Relaxed surfaces of CuGaPb2 (I4/mcm)

Miller indices refer to the conventional cell with roughly a = 6.4 Å, c = 18.0 Å. A slab's termination, or an adsorbate's site, needn't be the most stable one. Unless it was free, the lattice is the bulk crystal's, which may come from another functional.

A (001) slab (8 Cu, 8 Ga and 16 Pb atoms), relaxed in r2SCAN:
32
Lattice="6.4393 0 0 0 6.4393 0 0 0 28.791" pbc="T T F"
Pb 4.421 1.202 7.227
Pb 1.202 2.018 7.227
Pb 5.238 4.421 7.227
Pb 2.018 5.238 7.227
Cu 0 0 8.9
Cu 3.22 3.22 8.9
Ga 2.28 0.939 9.939
Ga 5.5 2.28 9.939
Ga 0.939 4.159 9.939
Ga 4.159 5.5 9.939
Cu 0 0 11.258
Cu 3.22 3.22 11.258
Pb 4.438 1.218 12.863
Pb 1.218 2.001 12.863
Pb 5.221 4.438 12.863
Pb 2.001 5.221 12.863
Pb 2.001 1.218 15.928
Pb 5.221 2.001 15.928
Pb 1.218 4.438 15.928
Pb 4.438 5.221 15.928
Cu 0 0 17.534
Cu 3.22 3.22 17.534
Ga 4.159 0.939 18.852
Ga 0.939 2.28 18.852
Ga 5.5 4.159 18.852
Ga 2.28 5.5 18.852
Cu 0 0 19.891
Cu 3.22 3.22 19.891
Pb 2.018 1.202 21.564
Pb 5.238 2.018 21.564
Pb 1.202 4.421 21.564
Pb 4.421 5.238 21.564

A (100) slab (16 Cu, 16 Ga and 32 Pb atoms), relaxed in r2SCAN:
64
Lattice="6.4393 0 0 0 17.5173 0 0 0 27.2986" pbc="T T F"
Pb 4.762 6.541 7.985
Pb 4.762 10.976 7.985
Ga 2.536 8.759 8.13
Pb 1.424 1.749 8.282
Pb 1.424 15.768 8.282
Pb 1.881 5.263 8.915
Pb 1.881 12.254 8.915
Pb 4.786 3.016 9.081
Pb 4.786 14.501 9.081
Ga 5.135 0 9.183
Cu 0.591 7.529 9.415
Cu 0.591 9.988 9.415
Ga 4.958 8.759 9.858
Cu 2.925 7.482 10.416
Cu 2.925 10.035 10.416
Ga 1 0 10.617
Cu 3.22 1.234 10.599
Cu 3.22 16.283 10.599
Pb 1.046 2.972 11.328
Pb 5.167 5.914 11.289
Pb 5.167 11.603 11.289
Pb 1.046 14.545 11.328
Ga 0.973 8.759 11.598
Ga 5.123 0 11.883
Pb 1.932 5.919 12.424
Pb 1.932 11.598 12.424
Pb 4.394 2.871 12.484
Ga 4.135 8.759 12.547
Pb 4.394 14.646 12.484
Ga 2.25 0 12.946
Cu 6.344 7.53 13.55
Cu 6.344 9.987 13.55
Cu 6.344 1.229 13.748
Cu 6.344 16.288 13.748
Ga 2.25 8.759 14.352
Ga 4.135 0 14.751
Pb 4.394 5.887 14.815
Pb 4.394 11.63 14.815
Pb 1.932 2.84 14.874
Pb 1.932 14.678 14.874
Ga 5.123 8.759 15.416
Ga 0.973 0 15.7
Pb 5.167 2.845 16.01
Pb 1.046 5.786 15.971
Pb 1.046 11.731 15.971
Pb 5.167 14.672 16.01
Cu 3.22 7.525 16.7
Ga 1 8.759 16.682
Cu 3.22 9.992 16.7
Cu 2.925 1.277 16.883
Cu 2.925 16.241 16.883
Ga 4.958 0 17.44
Cu 0.591 1.23 17.884
Cu 0.591 16.288 17.884
Ga 5.135 8.759 18.116
Pb 4.786 5.742 18.218
Pb 4.786 11.775 18.218
Pb 1.881 3.496 18.384
Pb 1.881 14.022 18.384
Pb 1.424 7.01 19.016
Pb 1.424 10.508 19.016
Ga 2.536 0 19.168
Pb 4.762 2.217 19.314
Pb 4.762 15.3 19.314
